Relaxed surfaces of Nb3W5 (Im-3m)

Miller indices refer to the conventional cell with roughly a = 6.4 Å. A slab's termination, or an adsorbate's site, needn't be the most stable one. Unless it was free, the lattice is the bulk crystal's, which may come from another functional.

A (110) slab (6 Nb and 10 W atoms), relaxed in r2SCAN with the first 8 atoms held:
16
Lattice="5.5592 0 0 -1.8531 5.2413 0 0 0 21.5887" pbc="T T F"
Nb 0 0 6.121
W 2.78 0 6.215
W -0.927 2.621 6.215
W 1.853 2.621 6.269
W 0.927 1.31 8.41
Nb 3.706 1.31 8.41
Nb 0 3.931 8.41
W 2.78 3.931 8.41
W 0 0 10.691
W 2.78 0 10.697
W -0.927 2.621 10.697
Nb 1.853 2.621 10.684
W 0.906 1.282 12.839
W 2.8 3.96 12.839
Nb 3.702 1.313 12.956
Nb 0.004 3.928 12.956

A (110) slab with H added as an adsorbate (1 H, 12 Nb and 20 W atoms), relaxed in r2SCAN with the first 16 atoms held:
33
Lattice="3.7062 5.2413 0 -7.4123 5.2413 0 0 0 21.5887" pbc="T T F"
Nb 0 0 6.121
Nb -1.853 5.241 6.121
W -0.927 2.621 6.215
W -4.633 5.241 6.215
W 0.927 5.241 6.215
W -2.78 7.862 6.215
W -3.706 2.621 6.269
W 1.853 2.621 6.269
Nb -1.853 1.31 8.41
W 0.927 1.31 8.41
Nb -5.559 3.931 8.41
W -2.78 3.931 8.41
Nb 0 3.931 8.41
W 2.78 3.931 8.41
Nb -3.706 6.552 8.41
W -0.927 6.552 8.41
Nb -3.705 2.621 10.69
W -0.922 2.619 10.712
W -4.638 5.246 10.698
W -1.856 5.242 10.696
W 0.937 5.234 10.701
Nb -5.557 7.861 10.688
W -2.779 7.862 10.699
W -3.705 10.48 10.694
W -2.771 3.968 12.837
W -6.48 6.508 12.84
W -0.958 6.527 12.834
W -4.611 9.198 12.851
Nb -5.547 3.928 12.96
Nb 0.035 3.923 12.976
Nb 1.859 6.527 12.97
Nb -3.711 6.55 12.959
H -1.579 3.077 14.004

A (110) slab with H added as an adsorbate (1 H, 12 Nb and 20 W atoms), relaxed in r2SCAN with the first 16 atoms held:
33
Lattice="3.7062 5.2413 0 -7.4123 5.2413 0 0 0 21.5887" pbc="T T F"
Nb -1.857 1.313 6.146
Nb -5.556 3.928 6.146
Nb 0.004 3.928 6.146
Nb -3.71 6.554 6.146
W 0.906 1.281 6.261
W -2.759 3.96 6.261
W 2.8 3.96 6.261
W -0.947 6.523 6.261
W 0 0 8.41
Nb -3.706 2.621 8.41
W -0.927 2.621 8.41
Nb 1.853 2.621 8.41
W -4.633 5.241 8.41
W -1.853 5.241 8.41
W 0.927 5.241 8.41
W -2.78 7.862 8.41
Nb -5.567 3.94 10.69
W -2.781 3.929 10.702
Nb -0.013 3.941 10.694
W -6.478 6.548 10.701
Nb -3.692 6.544 10.69
Nb 1.863 6.543 10.691
W -0.93 6.557 10.698
W -4.631 9.166 10.71
W 0.001 7.856 12.842
W -0.95 2.627 12.89
W -4.627 5.254 12.897
W 0.906 5.261 12.887
W -5.548 7.833 12.859
W -2.744 7.854 12.887
Nb -1.852 5.24 12.983
Nb -7.386 5.253 12.984
H 2.139 4.237 13.932

A (110) slab with H added as an adsorbate (1 H, 12 Nb and 20 W atoms), relaxed in r2SCAN with the first 16 atoms held:
33
Lattice="3.7062 5.2413 0 -7.4123 5.2413 0 0 0 21.5887" pbc="T T F"
Nb 0 0 6.121
Nb -1.853 5.241 6.121
W -0.927 2.621 6.215
W -4.633 5.241 6.215
W 0.927 5.241 6.215
W -2.78 7.862 6.215
W -3.706 2.621 6.269
W 1.853 2.621 6.269
Nb -1.853 1.31 8.41
W 0.927 1.31 8.41
Nb -5.559 3.931 8.41
W -2.78 3.931 8.41
Nb 0 3.931 8.41
W 2.78 3.931 8.41
Nb -3.706 6.552 8.41
W -0.927 6.552 8.41
Nb -3.708 2.622 10.687
W -0.927 2.622 10.706
W -7.409 5.239 10.684
W -4.632 5.241 10.705
W -1.857 5.244 10.694
W 0.925 5.241 10.706
Nb -5.555 7.859 10.692
W -2.779 7.862 10.705
Nb -0.011 3.938 12.948
W -2.768 3.954 12.851
W -6.512 6.497 12.862
W -0.944 6.533 12.851
W -4.59 9.215 12.862
Nb -1.877 1.327 12.955
Nb -5.546 3.921 12.967
Nb -3.683 6.535 12.958
H 1.529 2.85 13.87

A (110) slab with N added as an adsorbate (1 N, 12 Nb and 20 W atoms), relaxed in r2SCAN with the first 16 atoms held:
33
Lattice="3.7062 5.2413 0 -7.4123 5.2413 0 0 0 21.5887" pbc="T T F"
Nb 0 0 6.121
Nb -1.853 5.241 6.121
W -0.927 2.621 6.215
W -4.633 5.241 6.215
W 0.927 5.241 6.215
W -2.78 7.862 6.215
W -3.706 2.621 6.269
W 1.853 2.621 6.269
Nb -1.853 1.31 8.41
W 0.927 1.31 8.41
Nb -5.559 3.931 8.41
W -2.78 3.931 8.41
Nb 0 3.931 8.41
W 2.78 3.931 8.41
Nb -3.706 6.552 8.41
W -0.927 6.552 8.41
Nb 1.853 2.621 10.639
W 0 0 10.683
Nb -3.706 2.621 10.698
W -0.929 2.623 10.715
W -4.63 5.24 10.715
W -1.853 5.241 10.694
W 0.924 5.243 10.715
W -2.777 7.86 10.715
W 0.915 1.294 12.873
W -2.776 3.936 12.876
Nb -0.026 3.949 12.947
W 2.791 3.947 12.873
Nb -3.681 6.534 12.947
W -0.93 6.547 12.876
Nb -1.883 1.331 13.001
Nb -5.53 3.91 13.001
N 0 0 13.988

A (110) slab with N added as an adsorbate (1 N, 12 Nb and 20 W atoms), relaxed in r2SCAN with the first 16 atoms held:
33
Lattice="3.7062 5.2413 0 -7.4123 5.2413 0 0 0 21.5887" pbc="T T F"
Nb 0 0 6.121
Nb -1.853 5.241 6.121
W -0.927 2.621 6.215
W -4.633 5.241 6.215
W 0.927 5.241 6.215
W -2.78 7.862 6.215
W -3.706 2.621 6.269
W 1.853 2.621 6.269
Nb -1.853 1.31 8.41
W 0.927 1.31 8.41
Nb -5.559 3.931 8.41
W -2.78 3.931 8.41
Nb 0 3.931 8.41
W 2.78 3.931 8.41
Nb -3.706 6.552 8.41
W -0.927 6.552 8.41
W 0 0.001 10.635
Nb -3.706 2.621 10.677
W -0.934 2.625 10.715
Nb 1.853 2.62 10.718
W -4.626 5.235 10.715
W -1.853 5.241 10.701
W 0.919 5.247 10.715
W -2.772 7.857 10.715
W 0.767 1.084 12.875
W -2.733 3.997 12.891
W 2.939 4.157 12.873
W -0.973 6.486 12.888
Nb -1.967 1.391 12.961
Nb -5.445 3.851 12.961
Nb 0.007 3.926 12.955
Nb -3.713 6.556 12.955
N 1.853 2.621 13.276

A (110) slab (9 Nb and 15 W atoms), relaxed in r2SCAN with the first 8 atoms held:
24
Lattice="5.5592 0 0 -1.8531 5.2413 0 0 0 26.1278" pbc="T T F"
W 0 0 11.929
W 2.78 0 11.929
W -0.927 2.621 11.929
Nb 1.853 2.621 11.929
W 0.927 1.31 14.199
Nb 3.706 1.31 14.199
Nb 0 3.931 14.199
W 2.78 3.931 14.199
Nb 0 0 7.354
W 2.78 0 7.451
W -0.927 2.621 7.451
W 1.853 2.621 7.501
W 0.926 1.309 9.642
W 2.781 3.932 9.642
Nb 3.717 1.303 9.653
Nb -0.011 3.938 9.653
Nb 0 0 16.468
W 2.78 0 16.489
W -0.927 2.621 16.489
W 1.853 2.621 16.478
W 0.948 1.341 18.631
W 2.758 3.9 18.631
Nb 3.712 1.307 18.744
Nb -0.005 3.935 18.744

A (211) slab (12 Nb and 20 W atoms), relaxed in r2SCAN with the first 16 atoms held:
32
Lattice="5.5592 0 0 0 9.0782 0 0 0 23.9523" pbc="T T F"
W 0.927 0 10.011
W 3.706 0 10.011
W 0.927 4.539 10.011
Nb 3.706 4.539 10.011
Nb 1.853 2.27 11.321
W 4.633 2.27 11.321
Nb 1.853 6.809 11.321
W 4.633 6.809 11.321
Nb 0 0 12.631
W 2.78 0 12.631
W 0 4.539 12.631
W 2.78 4.539 12.631
W 0.927 2.27 13.942
Nb 3.706 2.27 13.942
W 0.927 6.809 13.942
Nb 3.706 6.809 13.942
Nb 1.762 0 7.496
W 4.485 0 7.615
W 1.753 4.539 7.6
W 4.52 4.539 7.569
W 2.766 2.276 8.681
Nb 5.538 2.267 8.679
W 2.766 6.802 8.681
Nb 5.538 6.812 8.679
W 1.87 0 15.21
W 4.65 4.539 15.246
W 4.673 0 15.275
Nb 1.858 4.539 15.276
W 2.854 2.183 16.355
W 2.854 6.895 16.355
Nb 0.128 2.238 16.469
Nb 0.128 6.84 16.469

A (310) slab (18 Nb and 30 W atoms), relaxed in r2SCAN with the first 16 atoms held:
48
Lattice="6.4193 0 0 -3.2096 10.1498 0 0 0 25.9447" pbc="T T F"
W 0 4.06 11.45
Nb 3.21 4.06 11.45
W -1.605 9.135 11.45
W 1.605 9.135 11.45
W 1.605 2.03 12.465
W 4.814 2.03 12.465
Nb 0 7.105 12.465
Nb 3.21 7.105 12.465
Nb 0 0 13.48
W 3.21 0 13.48
W -1.605 5.075 13.48
W 1.605 5.075 13.48
Nb 0 3.045 14.495
Nb 3.21 3.045 14.495
W -1.605 8.12 14.495
W 1.605 8.12 14.495
Nb 0 1.946 7.481
W 3.21 1.879 7.635
W -1.739 7.183 7.613
W 1.739 7.183 7.613
Nb 0 5.146 8.33
W 1.599 0.025 8.388
W 4.82 0.025 8.388
Nb 3.21 5.129 8.38
W 1.591 3.037 9.368
W 4.829 3.037 9.368
Nb 0 8.138 9.413
W 3.21 8.125 9.453
Nb 0 1.021 10.438
W -1.596 6.067 10.422
W 1.596 6.067 10.422
Nb 3.21 1.006 10.473
W 1.616 1.016 15.506
W 4.803 1.016 15.506
Nb 0 6.082 15.497
W 3.21 6.096 15.493
Nb 3.21 9.117 16.536
W 1.61 4.068 16.566
W 4.81 4.068 16.566
Nb 0 9.136 16.567
W 0 1.976 17.463
W -1.591 7.047 17.517
W 1.591 7.047 17.517
Nb 3.21 2.001 17.637
W 1.506 0.099 18.356
W 4.914 0.099 18.356
Nb 0 5.045 18.424
Nb 3.21 5.267 18.421

A (321) slab (18 Nb and 30 W atoms), relaxed in r2SCAN with the first 16 atoms held:
48
Lattice="5.5592 0 0 -1.8531 13.8672 0 0 0 24.2159" pbc="T T F"
Nb 1.853 0.991 10.821
W 4.633 0.991 10.821
W 0.927 7.924 10.821
W 3.706 7.924 10.821
Nb 1.853 5.448 11.679
W 4.633 5.448 11.679
W 0.927 12.381 11.679
Nb 3.706 12.381 11.679
W 0 2.972 12.537
W 2.78 2.972 12.537
W -0.927 9.905 12.537
Nb 1.853 9.905 12.537
W 0.927 0.495 13.395
Nb 3.706 0.495 13.395
Nb 0 7.429 13.395
W 2.78 7.429 13.395
Nb 3.639 10.886 7.525
W 1.795 3.879 7.629
W 4.582 3.878 7.6
W 0.911 10.925 7.639
Nb -0.071 1.436 8.226
Nb 1.815 8.399 8.242
W 2.713 1.463 8.32
W -1.003 8.441 8.349
W 2.789 5.942 9.086
Nb -0.008 5.969 9.065
W -0.921 12.891 9.081
W 1.86 12.889 9.132
W 0.931 3.459 9.966
Nb 3.723 3.459 9.99
Nb 0.004 10.406 9.985
W 2.783 10.401 9.973
W 0.928 4.946 14.237
Nb 3.715 4.946 14.229
W -0.007 11.881 14.229
W 2.771 11.881 14.259
Nb 1.862 2.457 15.142
W 4.64 2.481 15.098
W 0.893 9.404 15.149
Nb 3.684 9.376 15.154
W -0.842 6.926 15.915
W 1.896 6.938 15.852
W 0.966 13.823 15.893
Nb 0.035 0.037 15.974
W 2.815 4.6 16.602
W -0.866 11.464 16.569
Nb 0.076 4.527 16.702
Nb 1.875 11.451 16.705

A (431) slab (27 Nb and 45 W atoms), relaxed in r2SCAN with the first 28 atoms held:
72
Lattice="5.5592 0 0 1.8531 18.8978 0 0 0 26.1103" pbc="T T F"
Nb 1.853 0.363 11.167
W 4.633 0.363 11.167
W 2.78 9.812 11.167
Nb 5.559 9.812 11.167
W 0.927 7.268 11.796
W 3.706 7.268 11.796
Nb 1.853 16.717 11.796
W 4.633 16.717 11.796
Nb 1.853 4.724 12.426
W 4.633 4.724 12.426
W 2.78 14.173 12.426
Nb 5.559 14.173 12.426
W 2.78 2.181 13.055
W 5.559 2.181 13.055
Nb 3.706 11.629 13.055
W 6.486 11.629 13.055
Nb 1.853 9.085 13.685
W 4.633 9.085 13.685
W 2.78 18.534 13.685
Nb 5.559 18.534 13.685
W 2.78 6.542 14.314
Nb 5.559 6.542 14.314
W 3.706 15.99 14.314
W 6.486 15.99 14.314
W 0.927 3.998 14.944
Nb 3.706 3.998 14.944
Nb 1.853 13.447 14.944
W 4.633 13.447 14.944
Nb 1.788 15.579 7.518
W 4.598 15.604 7.639
Nb 5.549 13.045 8.035
W 2.749 13.066 8.136
W 1.787 3.526 8.244
W 4.566 3.527 8.219
Nb 5.495 1.041 8.615
W 2.716 1.074 8.712
Nb 3.704 10.529 8.655
W 6.507 10.585 8.743
W 2.803 17.463 9.242
Nb 1.821 8.008 9.257
W 5.578 17.466 9.285
W 4.573 8.02 9.376
W 2.8 5.462 9.878
Nb 5.565 5.491 9.859
Nb 3.714 14.905 9.929
W 6.492 14.903 9.905
W 0.931 2.902 10.536
W 1.855 12.347 10.541
W 4.635 12.341 10.53
Nb 3.723 2.901 10.56
W 5.55 10.897 15.548
Nb 1.848 1.48 15.563
W 4.638 1.484 15.565
W 2.769 10.892 15.582
Nb 1.862 17.813 16.181
W 4.636 17.816 16.194
W 0.881 8.319 16.252
Nb 3.671 8.301 16.257
W 1.871 5.773 16.738
W 4.665 5.776 16.79
W 2.774 15.267 16.842
Nb 5.554 15.243 16.877
W 2.781 3.283 17.4
W 6.52 12.677 17.384
Nb 5.561 3.303 17.487
Nb 3.738 12.753 17.48
W 4.707 10.275 17.845
W 0.976 0.782 18.006
W 3.739 0.784 17.956
Nb 1.876 10.246 17.971
W 6.555 17.287 18.516
Nb 3.807 17.221 18.602

A (431) slab (27 Nb and 45 W atoms), relaxed in r2SCAN with the first 32 atoms held:
72
Lattice="5.5592 0 0 1.8531 18.8978 0 0 0 25.4808" pbc="T T F"
W 0.927 6.178 10.537
Nb 3.706 6.178 10.537
Nb 1.853 15.627 10.537
W 4.633 15.627 10.537
W 1.853 3.634 11.167
W 4.633 3.634 11.167
W 2.78 13.083 11.167
Nb 5.559 13.083 11.167
W 2.78 1.09 11.796
Nb 5.559 1.09 11.796
Nb 3.706 10.539 11.796
W 6.486 10.539 11.796
Nb 1.853 7.995 12.426
W 4.633 7.995 12.426
W 2.78 17.444 12.426
W 5.559 17.444 12.426
W 2.78 5.451 13.055
Nb 5.559 5.451 13.055
Nb 3.706 14.9 13.055
W 6.486 14.9 13.055
W 0.927 2.907 13.685
Nb 3.706 2.907 13.685
W 1.853 12.356 13.685
W 4.633 12.356 13.685
Nb 1.853 0.363 14.314
W 4.633 0.363 14.314
W 2.78 9.812 14.314
Nb 5.559 9.812 14.314
W 0.927 7.268 14.944
W 3.706 7.268 14.944
Nb 1.853 16.717 14.944
W 4.633 16.717 14.944
Nb 3.67 9.367 7.505
W 6.403 9.335 7.628
W 4.573 18.772 7.584
W 7.346 18.769 7.611
Nb 1.83 6.865 8.038
Nb 5.512 16.29 8.009
W 4.618 6.933 8.124
W 2.733 16.337 8.112
Nb 5.526 4.354 8.631
W 2.714 4.376 8.739
W 3.688 13.827 8.741
W 6.462 13.837 8.687
W 0.951 1.829 9.245
Nb 3.71 1.859 9.224
Nb 1.878 11.327 9.222
W 4.668 11.314 9.229
W 2.789 8.735 9.898
W 5.568 8.731 9.929
Nb 3.727 18.169 9.93
W 6.492 18.168 9.909
Nb 1.844 4.708 15.55
W 4.626 4.715 15.571
W 2.78 14.165 15.565
Nb 5.564 14.162 15.554
W 2.768 2.14 16.234
W 5.551 2.126 16.195
W 6.482 11.612 16.206
Nb 3.703 11.584 16.252
W 4.646 9.018 16.76
W 2.799 18.533 16.792
Nb 1.878 9.078 16.853
Nb 5.585 18.543 16.882
W 2.812 6.532 17.345
W 3.746 16.018 17.336
Nb 5.573 6.555 17.441
W 6.546 16.018 17.385
W 0.965 4.006 17.84
W 4.687 13.637 17.89
Nb 3.785 4.023 17.958
Nb 1.944 13.565 17.975

A (211) slab (12 Nb and 20 W atoms), relaxed in r2SCAN:
32
Lattice="5.5592 0 0 0 9.0782 0 0 0 25.2626" pbc="T T F"
Nb 5.544 2.242 7.579
W 2.792 2.193 7.69
Nb 3.673 4.558 8.687
W 0.862 0.023 8.763
W 3.665 0.021 8.824
W 0.857 4.503 8.792
Nb 1.864 6.818 9.914
W 4.663 6.816 9.936
Nb 1.868 2.279 10.083
W 4.649 2.276 10.063
W 0.001 4.562 11.296
W 2.795 4.566 11.29
Nb 0.008 9.066 11.332
W 2.785 9.074 11.321
W 0.918 6.811 12.577
Nb 3.688 6.819 12.586
W 0.935 2.272 12.685
Nb 3.725 2.28 12.676
Nb 1.845 4.527 13.93
W 4.627 4.535 13.942
W 1.852 0.023 13.967
W 4.617 0.027 13.973
W 2.764 6.815 15.2
Nb 5.544 6.818 15.179
W 2.749 2.277 15.327
Nb 5.548 2.279 15.349
W 3.748 4.56 16.438
W 0.992 4.562 16.499
W 0.996 9.042 16.471
Nb 3.74 0.019 16.575
W 4.62 6.732 17.573
Nb 1.868 6.781 17.684

A (210) slab (24 Nb and 40 W atoms), relaxed in r2SCAN with the first 20 atoms held:
64
Lattice="6.4193 0 0 0 14.3539 0 0 0 26.2631" pbc="T T F"
W 1.605 2.153 11.696
W 4.814 2.153 11.696
W 1.605 9.33 11.696
W 4.814 9.33 11.696
Nb 0 0 12.414
Nb 3.21 0 12.414
Nb 0 7.177 12.414
W 3.21 7.177 12.414
W 1.605 5.024 13.132
W 4.814 5.024 13.132
W 1.605 12.201 13.132
W 4.814 12.201 13.132
W 0 2.871 13.849
Nb 3.21 2.871 13.849
Nb 0 10.048 13.849
Nb 3.21 10.048 13.849
W 1.605 0.718 14.567
W 4.814 0.718 14.567
W 1.605 7.895 14.567
W 4.814 7.895 14.567
W 1.752 0.71 7.649
W 4.668 0.71 7.649
Nb 0 12.935 8.112
Nb 3.21 5.647 8.183
Nb 3.21 12.912 8.158
W 0 5.544 8.327
W 1.613 3.612 8.806
W 4.806 3.612 8.806
W 1.572 10.805 8.897
W 4.847 10.805 8.897
Nb 0 1.455 9.536
Nb 0 8.66 9.494
Nb 3.21 8.659 9.495
W 3.21 1.426 9.586
W 1.616 6.462 10.216
W 4.803 6.462 10.216
W 1.598 13.611 10.269
W 4.821 13.611 10.269
Nb 0 4.296 11.02
Nb 3.21 4.312 10.986
W 0 11.472 10.984
Nb 3.21 11.466 10.997
Nb 0 5.746 15.27
Nb 3.21 5.773 15.259
Nb 0 12.905 15.273
W 3.21 12.924 15.266
W 1.599 3.612 15.978
W 4.82 3.612 15.978
W 1.605 10.752 16.049
W 4.815 10.752 16.049
Nb 3.21 1.43 16.73
W 0 8.532 16.67
Nb 0 1.445 16.759
Nb 3.21 8.59 16.805
W 1.591 6.475 17.385
W 4.828 6.475 17.385
W 1.582 13.577 17.409
W 4.837 13.577 17.409
W 3.21 4.332 18.018
Nb 0 11.466 18.03
Nb 3.21 11.694 18.049
Nb 0 4.331 18.175
W 1.705 2.352 18.66
W 4.714 2.352 18.66
